Relaxed structures from a DFT study of a Ga dangling bond (backed by two As and one O) near the interface of Al2O3 on Ga-terminated GaAs(001)

They can include metastable forms and reference structures, such as a clean host or a free molecule. Learned potentials proposed many of the starting structures, and made any amorphous part.

A reaction's end (Al56As48Ga56H3O95, net moment 1 μB), relaxed in r2SCAN:
258
Lattice="11.3358 0 0 0 11.3358 0 -0.0466 0.1965 31.2178" pbc="T T T"
Ga 8.666 8.698 0.17
Ga 2.575 8.82 0.241
Ga 8.163 2.745 0.27
O 1.731 4.088 0.263
Ga 5.793 5.504 0.33
Ga 0.131 11.254 0.318
Ga 5.27 0.471 0.502
Ga 2.863 2.905 0.995
As 9.817 4.291 1.386
As 1.262 7.151 1.478
As 7.064 7.265 1.489
As 4.104 10.052 1.709
As 9.896 10.059 1.744
As 1.336 1.331 1.917
As 6.968 1.459 1.883
As 4.37 4.443 1.962
Ga 8.461 5.738 2.917
Ga 11.221 2.964 2.993
Ga 2.695 5.843 3.043
Ga 5.611 8.603 3.007
Ga 11.298 8.533 3.054
Ga 8.452 0.042 3.203
Ga 5.703 2.965 3.335
Ga 2.784 11.343 3.296
As 9.851 7.122 4.443
As 9.849 1.561 4.51
As 1.329 4.346 4.45
As 4.166 7.225 4.466
As 7 9.954 4.533
As 4.203 1.503 4.609
As 7.139 4.431 4.569
As 1.325 9.921 4.585
Ga 11.262 0.096 5.913
Ga 2.738 2.94 5.933
Ga 11.27 5.747 5.903
Ga 5.595 5.798 5.894
Ga 8.446 8.53 5.908
Ga 5.624 0.073 5.981
Ga 8.478 2.951 5.976
Ga 2.786 8.574 5.978
As 4.193 4.356 7.312
As 9.854 9.992 7.312
As 1.34 1.497 7.352
As 7.041 1.52 7.357
As 9.885 4.351 7.378
As 1.351 7.152 7.352
As 7.012 7.165 7.358
As 4.193 10.001 7.382
Ga 8.46 0.079 8.739
Ga 2.788 5.753 8.748
Ga 2.765 0.081 8.781
Ga 5.595 2.933 8.754
Ga 11.269 2.911 8.781
Ga 8.432 5.743 8.777
Ga 5.615 8.589 8.786
Ga 11.278 8.6 8.76
As 1.371 4.338 10.143
As 4.196 1.501 10.171
As 9.848 1.48 10.189
As 7.012 4.329 10.202
As 4.182 7.175 10.183
As 9.845 7.185 10.17
As 1.356 9.999 10.216
As 7.057 10.014 10.16
Ga 11.299 5.768 11.54
Ga 5.635 0.072 11.567
Ga 11.277 0.095 11.633
Ga 2.752 2.913 11.554
Ga 8.403 2.863 11.613
Ga 5.61 5.787 11.605
Ga 2.773 8.568 11.649
Ga 8.443 8.604 11.606
As 4.143 4.346 12.94
As 9.893 4.316 12.908
As 1.369 1.539 13.022
As 1.328 7.128 13.047
As 6.994 7.246 13.035
As 4.26 10.003 12.998
As 9.883 9.978 13.048
As 6.989 1.443 13.079
Ga 8.505 5.769 14.243
Ga 2.899 0.16 14.365
Ga 5.534 2.977 14.359
Ga 11.272 2.98 14.416
Ga 2.778 5.699 14.443
Ga -0.009 8.607 14.504
Ga 8.432 11.317 14.486
Ga 5.541 8.597 14.57
As 7.024 4.45 15.58
As 9.882 1.487 15.782
As 9.841 7.064 15.82
As 1.616 9.995 15.773
As 1.332 4.32 15.946
As 4.004 7.191 15.887
As 7.079 9.95 16.063
As 4.264 1.903 16.221
Ga 8.258 2.892 16.895
Ga 0.219 0.183 16.969
Ga 5.641 5.843 17.035
H 4.937 2.972 17.158
Ga 5.87 0.385 17.257
Ga 0.154 5.991 17.321
Ga 8.217 8.032 17.343
Ga 2.274 2.749 17.649
Ga 2.652 8.59 17.678
O 7.104 1.725 17.905
O 0.911 7.686 17.904
O 6.671 7.185 17.952
H 5.045 4.818 18.065
O 1.233 1.249 18.214
O 11.159 10.404 18.424
O 8.722 3.71 18.458
O 4.309 8.4 18.651
O 4.81 11.226 18.704
Al 11.108 8.701 18.815
O 11.256 5.103 18.929
O 9.432 8.004 18.865
O 2.797 3.915 19.015
O 2.315 9.999 19.221
Al 7.561 2.435 19.512
Al 5.819 7.628 19.543
Al 1.1 11.293 19.568
Al 10.033 3.893 19.686
Al 4.014 9.759 19.796
Al 5.207 0.798 20.123
O 6.391 3.78 20.074
Al 4.377 4.058 20.086
Al 1.384 4.773 20.133
O 4.922 6.067 20.233
O 6.918 0.768 20.342
O 9.139 2.327 20.332
O 1.884 6.615 20.292
O 0.342 3.186 20.354
O 7.339 6.916 20.403
O 6.071 9.312 20.447
Al 8.881 7.689 20.585
O -0.017 8.608 20.595
O 4.342 2.243 20.695
Al 7.229 5.204 20.807
O 10.891 11.285 20.774
O 9.047 4.931 20.865
O 1.849 0.893 21.01
Al 3.467 6.706 21.051
O 8.734 9.369 21.116
O 3.828 8.458 21.173
Al 7.332 10.507 21.21
O 4.275 11.026 21.194
O 3.084 4.668 21.285
Al 9.742 1.134 21.365
Al 0.578 7.088 21.42
Al 10.399 9.807 21.598
Al 0.9 2.225 21.674
O 0.312 5.305 21.662
Al 3.381 1.195 21.834
O 9.889 7.147 22.06
O 8.575 0.244 22.236
Al 5.021 9.284 22.254
Al 9.994 5.272 22.401
O 6.759 5.211 22.527
O 10.776 1.85 22.63
O 2.17 2.749 22.825
O 3.546 6.562 22.925
O 6.471 10.336 22.85
Al 2.981 4.493 23.041
O 1.054 7.692 23.03
O 6.04 7.878 23.038
O 6.678 2.115 23.265
O 9.027 3.86 23.318
Al 5.392 6.192 23.33
O 10.752 9.698 23.331
O 3.987 0.859 23.471
Al 7.236 3.801 23.511
O 4.63 4.377 23.626
O 3.73 9.413 23.617
Al 7.661 0.352 23.763
Al 10.649 7.627 23.836
Al 2.65 7.928 23.807
Al 9.846 2.463 24.011
O 10.638 5.831 24.036
Al 7.14 8.864 24.093
O 1.493 0.696 24.29
Al 5.34 1.627 24.281
Al 0.38 10.676 24.48
Al 3.081 10.901 24.471
Al 1.543 2.578 24.622
O 2.028 4.449 24.568
O 8.246 10.195 24.577
O 8.772 7.814 24.688
O 8.764 1.4 24.847
O 11.162 3.089 24.97
O 1.76 9.693 25.025
O 5.302 6.289 25.085
O 6.422 0.504 25.218
O 6.821 4.216 25.16
Al 5.009 4.459 25.414
Al 10.874 4.81 25.408
O 4.686 2.653 25.529
O 2.326 7.189 25.483
Al 9.479 9.39 25.516
O 11.016 8.175 25.582
O 6.113 8.96 25.628
O 10.608 10.784 25.833
Al 2.247 5.466 26.028
O 3.986 11.398 25.953
Al 1.332 8.468 26.243
O 9.393 5.132 26.338
Al 5.855 7.339 26.348
Al 7.794 1.155 26.427
O 2.034 2.312 26.384
Al 5.649 10.528 26.381
Al 8.964 7.101 26.509
Al 3.709 1.736 26.616
Al 7.606 4.573 26.717
O 3.757 4.867 26.655
O 0.628 5.238 26.749
O 7.34 6.508 26.825
O 7.927 2.786 27.048
O 8.871 8.913 27.106
O 4.613 7.234 27.591
Al 10.543 11.094 27.562
O 6.683 11.496 27.62
O 9.079 0.689 27.81
Al 0.868 2.303 27.782
O 6.053 4.529 27.802
O 2.09 9.019 27.764
O 4.833 9.839 27.859
O 0.707 0.558 28.027
O 10.679 3.164 27.998
O 9.95 6.919 28.002
Al 10.406 5.177 28.107
O 4.356 1.683 28.231
Al 4.513 5.539 28.269
Al 9.018 2.656 28.438
Al 3.748 8.538 28.399
O 11.011 9.701 28.514
O 8.634 4.517 28.758
Al 9.658 8.55 28.772
Al 4.834 11.316 28.782
Al 1.427 10.355 28.924
O 1.863 2.839 29.132
O 3.042 5.379 29.133
Al 7.696 11.457 29.227
Al 6.956 4.862 29.295
O 3.026 11.293 29.301
Al 3.14 1.721 29.547
O 0.105 5.348 29.589
O 5.691 6.04 29.735
O 8.427 9.843 29.719
Al 1.717 4.577 29.806
O 8.288 1.849 29.885
O 3.518 8.477 30.078
O 6.014 11.45 30.095
H 10.776 0.955 30.398
O 9.786 7.726 30.476
O 1.174 10.14 30.709
O 6.9 4.221 30.928
O 3.945 1.973 31.069
Ga 10.86 6.261 31.146

A reaction's end (Al56As48Ga56H3O95, net moment 1 μB), relaxed in HSE06:
258
Lattice="11.3358 0 0 0 11.3358 0 -0.0466 0.1965 31.2178" pbc="T T T"
O 1.737 4.086 0.238
Ga 8.669 8.697 0.154
Ga 2.569 8.825 0.23
Ga 8.164 2.746 0.254
Ga 5.802 5.5 0.32
Ga 0.134 11.257 0.315
Ga 5.264 0.473 0.486
Ga 2.862 2.906 0.976
As 9.813 4.294 1.383
As 1.255 7.153 1.47
As 7.067 7.268 1.482
As 4.1 10.057 1.704
As 9.894 10.058 1.739
As 1.336 1.337 1.919
As 6.962 1.465 1.873
As 4.37 4.446 1.953
Ga 8.46 5.744 2.915
Ga 11.219 2.971 2.991
Ga 2.692 5.848 3.033
Ga 5.61 8.607 2.999
Ga 11.295 8.534 3.052
Ga 8.448 0.046 3.194
Ga 5.7 2.97 3.332
Ga 2.786 11.349 3.3
As 1.328 4.354 4.448
As 9.847 7.127 4.446
As 9.845 1.567 4.505
As 4.162 7.231 4.459
As 6.997 9.961 4.529
As 4.203 1.512 4.614
As 7.136 4.439 4.568
As 1.32 9.925 4.584
Ga 11.258 0.104 5.911
Ga 2.736 2.952 5.937
Ga 5.591 5.809 5.892
Ga 11.269 5.753 5.906
Ga 8.443 8.54 5.91
Ga 5.626 0.08 5.985
Ga 8.475 2.956 5.976
Ga 2.785 8.58 5.979
As 4.19 4.374 7.318
As 9.85 10.003 7.316
As 1.336 1.506 7.352
As 7.042 1.529 7.366
As 9.883 4.357 7.381
As 1.348 7.161 7.357
As 7.005 7.177 7.36
As 4.19 10.01 7.385
Ga 2.764 0.095 8.783
Ga 8.46 0.088 8.754
Ga 5.594 2.95 8.757
Ga 11.267 2.917 8.787
Ga 2.786 5.769 8.764
Ga 8.427 5.753 8.776
Ga 5.61 8.602 8.796
Ga 11.275 8.61 8.764
As 4.191 1.521 10.174
As 9.852 1.49 10.207
As 1.367 4.344 10.153
As 7.012 4.343 10.21
As 4.177 7.196 10.206
As 9.837 7.196 10.171
As 1.356 10.011 10.219
As 7.046 10.03 10.176
Ga 11.291 5.778 11.54
Ga 5.633 0.109 11.58
Ga 11.284 0.103 11.647
Ga 2.751 2.926 11.572
Ga 8.402 2.879 11.626
Ga 5.607 5.797 11.62
Ga 8.434 8.61 11.612
Ga 2.771 8.597 11.67
As 9.894 4.328 12.922
As 1.375 1.542 13.048
As 4.147 4.354 12.959
As 1.322 7.136 13.043
As 4.252 10.05 13.019
As 9.876 9.985 13.047
As 6.983 1.481 13.098
As 6.986 7.256 13.051
Ga 8.476 5.756 14.261
Ga 2.878 0.158 14.422
Ga 5.475 2.953 14.422
Ga 11.279 2.998 14.434
Ga 2.774 5.716 14.443
Ga 11.303 8.594 14.496
Ga 8.432 11.34 14.475
Ga 5.552 8.639 14.577
As 6.97 4.451 15.617
As 9.87 1.506 15.79
As 9.835 7.058 15.827
As 1.567 9.98 15.779
As 3.973 7.252 15.87
As 4.093 1.631 15.989
As 1.355 4.331 15.959
As 7.094 9.984 16.061
Ga 8.222 2.889 16.902
Ga 0.208 0.2 16.979
Ga 5.615 5.933 17.073
Ga 5.813 0.397 17.228
Ga 0.155 5.99 17.331
Ga 8.24 8.091 17.344
Ga 2.345 2.729 17.616
Ga 2.636 8.602 17.678
O 7.022 1.75 17.901
O 6.685 7.28 17.946
O 0.906 7.687 17.913
H 5.078 3.89 17.978
H 4.995 3.131 18.099
O 1.271 1.242 18.196
O 11.163 10.414 18.436
O 8.703 3.679 18.473
O 4.302 8.407 18.636
O 4.797 11.224 18.698
Al 11.116 8.71 18.827
O 11.241 5.08 18.924
O 9.441 8.022 18.872
O 2.786 3.897 19.022
O 2.311 9.987 19.224
Al 7.552 2.424 19.517
Al 5.811 7.635 19.535
Al 1.11 11.294 19.561
Al 10.021 3.874 19.692
Al 4.01 9.744 19.793
Al 5.214 0.767 20.122
O 6.397 3.763 20.113
Al 4.366 4.001 20.102
Al 1.365 4.75 20.117
O 4.908 6.021 20.142
O 6.921 0.747 20.337
O 9.135 2.302 20.33
O 1.886 6.58 20.291
O 0.331 3.17 20.358
O 7.329 6.903 20.398
O 6.078 9.308 20.454
Al 8.871 7.684 20.581
O -0.002 8.597 20.6
O 4.346 2.208 20.7
Al 7.228 5.193 20.814
O 10.898 11.272 20.788
O 9.04 4.919 20.866
O 1.85 0.888 21.005
Al 3.481 6.655 21.027
O 3.865 8.408 21.149
O 8.74 9.363 21.119
Al 7.337 10.497 21.218
O 4.27 11 21.188
O 3.108 4.647 21.294
Al 9.742 1.117 21.367
Al 0.582 7.068 21.414
O 0.302 5.292 21.65
Al 10.407 9.787 21.598
Al 0.896 2.212 21.674
Al 3.381 1.168 21.829
O 9.889 7.14 22.049
O 8.57 0.236 22.239
Al 5.035 9.253 22.243
Al 9.99 5.268 22.394
O 6.751 5.206 22.53
O 10.77 1.844 22.628
O 2.167 2.735 22.823
O 3.561 6.543 22.912
O 6.475 10.318 22.853
Al 2.995 4.471 23.047
O 1.06 7.676 23.019
O 6.047 7.865 23.049
O 6.676 2.108 23.275
O 9.02 3.857 23.317
Al 5.396 6.181 23.347
O 10.754 9.676 23.333
O 3.991 0.845 23.462
Al 7.228 3.795 23.514
O 4.638 4.369 23.642
O 3.724 9.394 23.59
Al 7.663 0.344 23.766
Al 10.658 7.622 23.827
Al 2.658 7.907 23.787
Al 9.838 2.459 24.004
O 10.635 5.827 24.024
Al 7.14 8.861 24.099
O 1.495 0.677 24.273
Al 5.338 1.613 24.284
Al 0.386 10.657 24.477
Al 3.086 10.884 24.453
Al 1.536 2.562 24.611
O 2.028 4.433 24.559
O 8.248 10.187 24.579
O 8.78 7.81 24.689
O 8.764 1.392 24.843
O 11.159 3.083 24.957
O 1.772 9.684 25.014
O 5.307 6.281 25.096
O 6.426 0.493 25.216
O 6.825 4.212 25.163
Al 5.019 4.449 25.429
Al 10.876 4.804 25.393
O 4.684 2.64 25.527
O 2.329 7.177 25.465
Al 9.489 9.378 25.504
O 11.028 8.17 25.57
O 6.118 8.953 25.632
O 10.615 10.772 25.828
O 3.993 11.387 25.932
Al 2.247 5.456 26.012
Al 1.341 8.459 26.225
O 9.399 5.13 26.328
Al 7.795 1.147 26.42
O 2.026 2.289 26.371
Al 5.862 7.331 26.353
Al 5.653 10.522 26.376
Al 8.969 7.096 26.501
Al 3.701 1.717 26.6
O 3.752 4.864 26.647
Al 7.616 4.569 26.718
O 0.629 5.229 26.73
O 7.349 6.504 26.826
O 7.922 2.776 27.038
O 8.886 8.906 27.099
O 4.614 7.237 27.589
Al 10.538 11.079 27.556
O 6.685 11.489 27.612
O 2.087 9.014 27.748
O 9.077 0.681 27.799
Al 0.86 2.293 27.771
O 6.043 4.529 27.783
O 4.831 9.839 27.849
O 0.696 0.551 28.022
O 10.674 3.159 27.987
O 9.954 6.912 27.991
Al 10.406 5.17 28.085
O 4.347 1.671 28.215
Al 4.502 5.54 28.258
Al 9.014 2.651 28.422
Al 3.743 8.54 28.389
O 11.012 9.695 28.512
O 8.617 4.512 28.723
Al 9.665 8.541 28.762
Al 4.831 11.313 28.771
Al 1.424 10.35 28.915
O 1.862 2.833 29.111
O 3.028 5.38 29.108
Al 7.695 11.454 29.213
Al 6.944 4.857 29.274
O 3.022 11.289 29.284
Al 3.133 1.712 29.528
O 0.096 5.337 29.575
O 5.679 6.024 29.725
O 8.425 9.843 29.711
Al 1.712 4.572 29.783
O 8.293 1.848 29.873
O 3.506 8.484 30.063
O 6.011 11.452 30.081
H 10.774 0.968 30.4
O 9.784 7.722 30.463
O 1.177 10.15 30.7
O 6.913 4.23 30.91
O 3.932 1.966 31.051
Ga 10.859 6.255 31.13

A reaction's end (Al56As48Ga56H3O95, net moment 1 μB), relaxed in HSE06:
258
Lattice="11.3358 0 0 0 11.3358 0 -0.0466 0.1965 31.2178" pbc="T T T"
Ga 8.671 8.703 0.161
Ga 2.574 8.826 0.229
Ga 8.171 2.749 0.253
O 1.743 4.085 0.252
Ga 5.809 5.497 0.328
Ga 0.138 11.257 0.322
Ga 5.272 0.471 0.486
Ga 2.872 2.904 0.983
As 9.827 4.288 1.379
As 1.271 7.146 1.467
As 7.081 7.26 1.485
As 4.117 10.046 1.699
As 9.909 10.049 1.745
As 1.353 1.327 1.921
As 6.981 1.454 1.867
As 4.386 4.436 1.959
Ga 8.477 5.731 2.912
Ga 11.234 2.961 2.986
Ga 2.707 5.838 3.031
Ga 11.314 8.522 3.049
Ga 5.625 8.595 2.998
Ga 8.464 0.037 3.194
Ga 5.723 2.955 3.326
Ga 2.805 11.334 3.294
As 1.351 4.335 4.44
As 9.873 7.106 4.436
As 9.869 1.549 4.501
As 4.184 7.212 4.456
As 7.02 9.942 4.523
As 4.234 1.488 4.601
As 7.162 4.418 4.562
As 1.346 9.905 4.578
Ga 11.284 0.082 5.902
Ga 2.769 2.926 5.916
Ga 11.295 5.733 5.895
Ga 5.616 5.784 5.884
Ga 8.47 8.515 5.896
Ga 5.652 0.058 5.977
Ga 8.501 2.936 5.971
Ga 2.809 8.558 5.973
As 1.383 1.476 7.331
As 4.222 4.334 7.304
As 1.378 7.131 7.348
As 7.041 7.146 7.345
As 9.883 9.969 7.301
As 7.073 1.499 7.356
As 9.917 4.331 7.37
As 4.223 9.982 7.373
Ga 2.816 5.725 8.742
Ga 8.496 11.388 8.733
Ga 2.796 0.059 8.773
Ga -0.013 2.892 8.756
Ga 5.628 2.914 8.75
Ga 8.462 5.724 8.765
Ga 5.646 8.569 8.773
Ga 11.305 8.577 8.755
As 1.403 4.312 10.147
As 9.929 1.442 10.154
As 4.227 1.477 10.168
As 7.055 4.305 10.194
As 4.219 7.144 10.165
As 9.876 7.159 10.166
As 1.395 9.967 10.209
As 7.088 9.987 10.153
Ga -0.006 5.746 11.546
Ga 8.497 2.834 11.553
Ga 2.789 2.887 11.56
Ga 5.646 5.765 11.595
Ga 2.807 8.517 11.633
Ga 8.472 8.575 11.601
Ga -0.007 11.401 11.633
Ga 5.67 11.386 11.561
As 4.184 4.328 12.932
As 9.934 4.28 12.909
As 7.113 1.41 12.997
As 1.407 1.508 13.041
As 7.025 7.217 13.034
As 4.298 9.941 12.974
As 9.927 9.94 13.038
As 1.368 7.091 13.057
Ga 5.661 2.942 14.24
Ga 8.529 5.728 14.238
Ga 2.898 11.379 14.33
Ga 11.31 2.963 14.45
Ga 2.811 5.656 14.468
Ga 0.013 8.566 14.509
Ga 8.477 11.272 14.474
Ga 5.575 8.56 14.588
As 4.462 1.386 15.631
As 7.018 4.429 15.578
As 9.875 1.471 15.789
As 9.866 7.016 15.823
As 1.59 9.984 15.81
As 4.004 7.184 15.903
As 1.381 4.276 15.988
As 7.156 9.879 16.073
Ga 8.236 2.873 16.899
Ga 0.188 0.186 17.019
Ga 5.602 5.79 17.049
H 3.549 2.113 17.132
Ga 5.931 0.316 17.233
Ga 0.178 5.96 17.326
Ga 8.216 7.957 17.352
Ga 2.625 8.605 17.71
Ga 2.225 2.769 17.842
O 7.013 1.765 17.895
O 0.904 7.672 17.926
H 4.999 4.703 18.034
O 6.648 7.131 17.961
O 1.126 1.255 18.297
O 11.139 10.368 18.443
O 8.695 3.688 18.465
O 4.296 8.42 18.643
O 4.804 11.25 18.645
Al 11.082 8.671 18.831
O 11.216 5.104 18.939
O 9.411 7.971 18.881
O 2.7 4.03 19.123
O 2.308 10.01 19.237
Al 7.525 2.458 19.512
Al 5.782 7.625 19.538
Al 1.062 11.276 19.603
Al 9.995 3.901 19.706
Al 4.018 9.768 19.801
Al 5.176 0.834 20.061
O 6.367 3.802 20.091
Al 4.335 4.114 20.11
Al 1.318 4.818 20.167
O 4.881 6.073 20.208
O 6.883 0.785 20.324
O 1.862 6.636 20.339
O 9.098 2.34 20.351
O 0.297 3.211 20.399
O 7.297 6.931 20.421
O 6.04 9.328 20.439
Al 8.844 7.695 20.599
O 11.285 8.614 20.612
O 4.299 2.269 20.652
Al 7.196 5.219 20.825
O 10.86 11.287 20.788
O 9.011 4.956 20.872
O 1.818 0.901 21.039
Al 3.45 6.7 21.093
O 8.696 9.384 21.102
O 4.262 11.063 21.148
O 3.833 8.456 21.172
Al 7.292 10.527 21.203
Al 9.715 1.145 21.37
O 3.11 4.722 21.365
Al 0.556 7.116 21.448
Al 10.352 9.811 21.605
Al 0.874 2.236 21.698
O 0.263 5.343 21.667
Al 3.376 1.2 21.803
O 9.846 7.173 22.082
O 8.539 0.252 22.228
Al 5.021 9.263 22.263
Al 9.955 5.299 22.409
O 6.722 5.222 22.541
O 10.745 1.849 22.643
O 2.133 2.778 22.846
O 6.45 10.34 22.848
O 3.55 6.61 22.969
Al 2.975 4.493 23.093
O 1.033 7.713 23.051
O 6.036 7.885 23.061
O 6.656 2.134 23.276
O 9.003 3.879 23.319
O 10.72 9.705 23.337
O 3.969 0.887 23.449
Al 5.373 6.206 23.374
Al 7.211 3.817 23.523
O 3.717 9.438 23.604
O 4.617 4.405 23.682
Al 7.64 0.363 23.76
Al 10.626 7.644 23.846
Al 2.63 7.963 23.827
Al 9.819 2.482 24.012
O 10.614 5.849 24.039
Al 7.128 8.878 24.108
O 1.477 0.697 24.289
Al 5.318 1.64 24.285
Al 3.067 10.924 24.449
Al 0.366 10.677 24.475
Al 1.514 2.583 24.628
O 1.996 4.464 24.592
O 8.23 10.21 24.58
O 8.762 7.834 24.702
O 8.743 1.41 24.841
O 11.139 3.101 24.969
O 1.753 9.692 25.004
O 5.317 6.302 25.124
O 6.406 0.513 25.212
O 6.825 4.231 25.175
Al 10.877 4.825 25.402
O 4.679 2.663 25.541
Al 5.022 4.474 25.462
O 2.31 7.206 25.499
Al 9.467 9.405 25.515
O 11.003 8.191 25.586
O 6.112 8.972 25.642
O 10.603 10.792 25.833
O 3.976 11.415 25.928
Al 2.236 5.485 26.041
Al 1.315 8.486 26.242
O 9.399 5.15 26.337
Al 7.781 1.164 26.419
O 2.015 2.31 26.383
Al 5.869 7.355 26.376
Al 5.637 10.544 26.37
Al 8.972 7.118 26.514
Al 3.692 1.741 26.608
Al 7.62 4.589 26.727
O 3.742 4.887 26.666
O 0.616 5.249 26.754
O 7.354 6.525 26.85
O 7.918 2.791 27.042
O 8.877 8.927 27.112
O 4.616 7.256 27.605
Al 10.531 11.096 27.562
O 6.676 11.505 27.609
O 9.067 0.691 27.8
Al 0.855 2.307 27.785
O 6.036 4.547 27.782
O 2.079 9.041 27.754
O 4.816 9.861 27.842
O 0.689 0.566 28.031
O 10.67 3.171 27.997
O 9.957 6.932 28.002
Al 10.409 5.188 28.091
O 4.343 1.688 28.22
Al 4.496 5.561 28.274
Al 9.01 2.664 28.424
Al 3.736 8.562 28.387
O 11.009 9.711 28.516
O 8.611 4.526 28.724
Al 9.661 8.558 28.772
Al 4.829 11.33 28.771
Al 1.421 10.368 28.922
O 1.861 2.845 29.123
O 3.022 5.398 29.125
Al 7.694 11.463 29.21
Al 6.939 4.864 29.276
O 3.019 11.303 29.29
Al 3.133 1.725 29.537
O 0.095 5.345 29.586
O 5.675 6.027 29.736
O 8.425 9.853 29.719
Al 1.711 4.582 29.799
O 8.293 1.857 29.872
O 3.51 8.496 30.061
O 6.012 11.459 30.077
H 10.772 0.971 30.413
O 9.789 7.733 30.471
O 1.179 10.151 30.704
O 6.917 4.231 30.91
O 3.943 1.969 31.056
Ga 10.86 6.265 31.136
